Relaxed structures: R-3m RbNdS2(0001) on F-43m GaAs(111)B

4 cells of RbNdS2(0001) on 4 of GaAs(111)B, with [2-1-10] along [10-1]; the film is strained by −4.8% and −4.8% in the plane and +4.2% along its normal. The learned potential PET-MAD placed the film on the substrate, for up to three pairs of terminations. DFT then relaxed up to 6 Å on each side of the interface, with the rest of the substrate held and the rest of the film rigid, and the same atoms of each slab alone.

The interface (28 As, 28 Ga, 12 Nd, 12 Rb and 24 S atoms), relaxed in r2SCAN+rVV10:
104
Lattice="7.9899 0 0 -3.9949 6.9194 0 0 0 60.48" pbc="T T F"
Ga 3.992 2.481 7.311
Ga -2.154 5.673 7.311
Ga 2.153 5.671 7.307
As -0.003 0.291 7.395
As -1.746 3.308 7.393
As 1.741 3.31 7.392
As 0 6.915 7.455
Ga 0.002 0.004 9.876
Ga -1.991 3.454 9.876
Ga 1.993 3.455 9.873
Ga 0.003 6.918 9.95
As 1.993 1.155 10.74
As 6.001 1.155 10.741
As 0.002 4.604 10.74
As 3.996 4.611 10.73
Ga 1.998 1.153 13.177
Ga 5.992 1.153 13.177
Ga 0 4.613 13.177
Ga 3.995 4.613 13.177
As 0 2.307 13.993
As 3.995 2.307 13.993
As -1.998 5.766 13.993
As 1.998 5.766 13.993
Ga 0 2.307 16.439
Ga 3.995 2.307 16.439
Ga -1.998 5.766 16.439
Ga 1.998 5.766 16.439
As 0 0 17.254
As 3.995 0 17.254
As -1.997 3.46 17.254
As 1.997 3.46 17.254
Ga 0 0 19.701
Ga 3.995 0 19.701
Ga -1.997 3.46 19.701
Ga 1.997 3.46 19.701
As 1.998 1.153 20.516
As 5.992 1.153 20.516
As 0 4.613 20.516
As 3.995 4.613 20.516
Ga 1.998 1.153 22.963
Ga 5.992 1.153 22.963
Ga 0 4.613 22.963
Ga 3.995 4.613 22.963
As 3.992 2.307 23.74
As -2 5.767 23.739
As 1.997 5.766 23.734
As -0.005 2.309 23.898
Ga 3.981 2.204 26.179
Ga -1.922 5.822 26.179
Ga 1.915 5.811 26.175
Ga 0.005 2.3 26.48
As 2.1 3.514 27.09
As 5.872 3.524 27.063
As 3.996 6.799 27.092
As 3.984 -0.001 27.195
Ga 3.971 4.624 28.702
Rb 5.971 1.174 29.764
Rb -0.042 4.59 29.762
S -0.058 2.316 31.946
S 3.934 2.355 31.872
S -2.093 5.755 31.868
S 1.963 5.762 31.88
Nd 3.917 0.018 33.437
Nd 7.938 0.003 33.493
Nd 1.947 3.464 33.494
Nd 5.922 3.474 33.509
S 5.912 1.146 35.111
S 1.948 1.156 35.112
S -0.057 4.647 35.112
S 3.928 4.626 35.141
Rb -0.063 2.317 37.446
Rb 3.932 2.317 37.446
Rb -2.061 5.776 37.446
Rb 1.934 5.776 37.446
S 3.932 0.009 39.793
S 7.927 0.009 39.793
S 1.934 3.469 39.793
S 5.929 3.469 39.793
Nd 1.935 1.163 41.426
Nd 5.93 1.163 41.426
Nd -0.063 4.623 41.426
Nd 3.932 4.623 41.426
S -0.063 2.317 43.062
S 3.932 2.317 43.062
S -2.061 5.777 43.062
S 1.934 5.777 43.062
Rb 3.932 0.01 45.404
Rb 7.927 0.01 45.404
Rb 1.934 3.47 45.404
Rb 5.929 3.47 45.404
S 1.943 1.155 47.698
S 5.915 1.169 47.709
S -0.077 4.628 47.709
S 3.941 4.614 47.698
Nd -0.053 2.305 49.366
Nd 3.918 2.318 49.391
Nd -2.075 5.778 49.391
Nd 1.945 5.765 49.366
S 7.926 0.01 51.032
S 1.933 3.47 51.032
S 3.929 0.008 51.051
S 5.927 3.468 51.051
Rb 5.942 1.156 53.098
Rb -0.051 4.615 53.098

The strained slab of R-3m RbNdS2(0001) alone (12 Nd, 12 Rb and 24 S atoms), relaxed in r2SCAN+rVV10:
48
Lattice="7.9899 0 0 -3.9949 6.9194 0 0 0 38.4" pbc="T T F"
Rb 5.907 1.166 7.647
Rb -0.088 4.63 7.648
S -0.07 2.312 9.646
S 1.927 5.772 9.646
S 3.927 2.311 9.667
S -2.067 5.771 9.668
Nd 3.913 0.012 11.288
Nd 1.944 3.455 11.259
Nd 5.911 3.472 11.287
Nd 3.941 6.916 11.26
S 1.918 1.164 12.889
S 5.938 1.15 12.891
S -0.055 4.609 12.89
S 3.915 4.624 12.888
Rb -0.068 2.311 15.224
Rb 3.927 2.311 15.224
Rb -2.066 5.77 15.224
Rb 1.929 5.77 15.224
S 3.927 0.003 17.572
S 7.922 0.003 17.572
S 1.93 3.463 17.572
S 5.924 3.463 17.572
Nd 1.93 1.157 19.204
Nd 5.925 1.157 19.204
Nd -0.068 4.617 19.204
Nd 3.927 4.617 19.204
S -0.068 2.311 20.84
S 3.927 2.311 20.84
S -2.066 5.771 20.84
S 1.929 5.771 20.84
Rb 3.927 0.004 23.183
Rb 7.922 0.004 23.183
Rb 1.929 3.464 23.183
Rb 5.924 3.464 23.183
S 1.938 1.149 25.477
S 5.91 1.163 25.487
S -0.082 4.622 25.487
S 3.936 4.608 25.477
Nd -0.058 2.299 27.145
Nd 1.94 5.759 27.145
Nd 3.913 2.312 27.17
Nd -2.08 5.772 27.17
S 3.924 0.002 28.83
S 7.921 0.004 28.811
S 1.928 3.464 28.811
S 5.922 3.462 28.83
Rb 5.937 1.15 30.877
Rb -0.056 4.61 30.877

The interface (28 As, 28 Ga, 12 Nd, 12 Rb and 24 S atoms), relaxed in r2SCAN+rVV10:
104
Lattice="7.9899 0 0 -3.9949 6.9194 0 0 0 64" pbc="T T F"
As -2.003 5.761 7.718
Ga -2.003 3.704 9.276
Ga -3.782 6.794 9.284
Ga -0.223 6.79 9.286
As 5.984 1.148 9.805
Ga 1.994 3.463 10.159
As 1.994 1.129 10.424
As -0.03 4.619 10.425
As 4.017 4.624 10.428
Ga 5.992 1.155 12.522
Ga 1.997 1.166 12.846
Ga 0.011 4.606 12.846
Ga 3.985 4.607 12.849
As 0 2.307 13.58
As 3.995 2.307 13.58
As -1.998 5.766 13.58
As 1.998 5.766 13.58
Ga 0 2.307 16.026
Ga 3.995 2.307 16.026
Ga -1.998 5.766 16.026
Ga 1.998 5.766 16.026
As 0 0 16.842
As 3.995 0 16.842
As -1.997 3.46 16.842
As 1.997 3.46 16.842
Ga 0 0 19.288
Ga 3.995 0 19.288
Ga -1.997 3.46 19.288
Ga 1.997 3.46 19.288
As 1.998 1.153 20.104
As 5.992 1.153 20.104
As 0 4.613 20.104
As 3.995 4.613 20.104
Ga 1.998 1.153 22.55
Ga 5.992 1.153 22.55
Ga 0 4.613 22.55
Ga 3.995 4.613 22.55
As 0 2.307 23.366
As 3.995 2.307 23.366
As -1.998 5.766 23.366
As 1.998 5.766 23.366
Ga 0.004 2.285 25.815
Ga 3.997 2.307 25.821
Ga -2.009 5.775 25.814
Ga 2.02 5.777 25.815
As -1.974 3.469 26.63
As 1.982 3.471 26.642
As -3.987 6.917 26.618
As 0.006 6.898 26.631
Ga 4.016 0.475 29.018
Ga 2.422 3.22 29.031
Ga 5.596 3.213 29.016
Ga -3.982 6.918 29.049
As 1.95 1.124 30.109
As 6.077 1.113 30.118
As 4.002 4.678 30.108
Rb 4.13 2.254 32.926
Rb -1.764 5.658 32.908
S -1.794 3.374 35.124
S -3.754 6.813 35.131
S 0.198 6.83 35.134
S 2.214 3.367 35.16
Nd 2.204 1.066 36.736
Nd 6.223 1.051 36.672
Nd 0.22 4.515 36.7
Nd 4.203 4.525 36.733
S 0.197 2.218 38.356
S 4.229 2.204 38.359
S -1.775 5.669 38.373
S 2.201 5.685 38.352
Rb -1.78 3.366 40.68
Rb 2.215 3.366 40.68
Rb -3.777 6.825 40.68
Rb 0.218 6.825 40.68
S 2.216 1.058 43.027
S 6.21 1.058 43.027
S 0.218 4.518 43.027
S 4.213 4.518 43.027
Nd 0.218 2.212 44.66
Nd 4.213 2.212 44.66
Nd -1.779 5.672 44.66
Nd 2.216 5.672 44.66
S -1.78 3.366 46.296
S 2.215 3.366 46.296
S -3.777 6.826 46.296
S 0.218 6.826 46.296
Rb 2.215 1.059 48.638
Rb 6.21 1.059 48.638
Rb 0.218 4.519 48.638
Rb 4.213 4.519 48.638
S 0.227 2.204 50.932
S 4.199 2.218 50.943
S -1.794 5.678 50.943
S 2.225 5.663 50.932
Nd -1.769 3.354 52.6
Nd 2.201 3.367 52.625
Nd -3.791 6.827 52.625
Nd 0.228 6.814 52.6
S 2.213 1.057 54.285
S 6.209 1.059 54.266
S 0.217 4.519 54.266
S 4.21 4.517 54.285
Rb 4.225 2.205 56.333
Rb -1.767 5.665 56.333
